Relaxed structures: Cu3Sn with Au on 6 of 30 Cu sites and Ga on 2 of 10 Sn sites

The cell and atoms relaxed within their starting symmetry. The learned potential PET-MAD chose the sites of any additives.

The crystal (Au6Cu24Ga2Sn8), relaxed in r2SCAN:
{"group": "Pm", "cell": {"a": 5.522, "b": 4.32, "c": 24.881, "beta": 96.25}, "sites": [["Au", "1a", 0.0359, 0, 0.5496], ["Au", "1a", 0.2398, 0, 0.9762], ["Au", "1a", 0.5927, 0, 0.7603], ["Au", "1b", 0.1294, 0.5, 0.832], ["Au", "1b", 0.567, 0.5, 0.6147], ["Au", "1b", 0.7766, 0.5, 0.042], ["Cu", "1a", 0.0487, 0, 0.0752], ["Cu", "1a", 0.0924, 0, 0.7657], ["Cu", "1a", 0.1469, 0, 0.2679], ["Cu", "1a", 0.2453, 0, 0.4558], ["Cu", "1a", 0.3217, 0, 0.6434], ["Cu", "1a", 0.3551, 0, 0.1801], ["Cu", "1a", 0.4039, 0, 0.856], ["Cu", "1a", 0.4536, 0, 0.3702], ["Cu", "1a", 0.5329, 0, 0.5479], ["Cu", "1a", 0.7518, 0, 0.9768], ["Cu", "1a", 0.8506, 0, 0.179], ["Cu", "1a", 0.9368, 0, 0.3721], ["Cu", "1b", 0.0686, 0.5, 0.6145], ["Cu", "1b", 0.2639, 0.5, 0.0425], ["Cu", "1b", 0.3795, 0.5, 0.242], ["Cu", "1b", 0.4827, 0.5, 0.4314], ["Cu", "1b", 0.5915, 0.5, 0.1557], ["Cu", "1b", 0.6227, 0.5, 0.827], ["Cu", "1b", 0.6821, 0.5, 0.3425], ["Cu", "1b", 0.7613, 0.5, 0.5199], ["Cu", "1b", 0.8452, 0.5, 0.7365], ["Cu", "1b", 0.8897, 0.5, 0.2413], ["Cu", "1b", 0.9685, 0.5, 0.4322], ["Cu", "1b", 0.9691, 0.5, 0.9479], ["Ga", "1a", 0.733, 0, 0.4581], ["Ga", "1b", 0.2773, 0.5, 0.518], ["Sn", "1a", 0.5392, 0, 0.0836], ["Sn", "1a", 0.6513, 0, 0.2743], ["Sn", "1a", 0.8427, 0, 0.6609], ["Sn", "1a", 0.8926, 0, 0.8737], ["Sn", "1b", 0.0886, 0.5, 0.1458], ["Sn", "1b", 0.1791, 0.5, 0.3386], ["Sn", "1b", 0.3158, 0.5, 0.7175], ["Sn", "1b", 0.4744, 0.5, 0.9313]]}
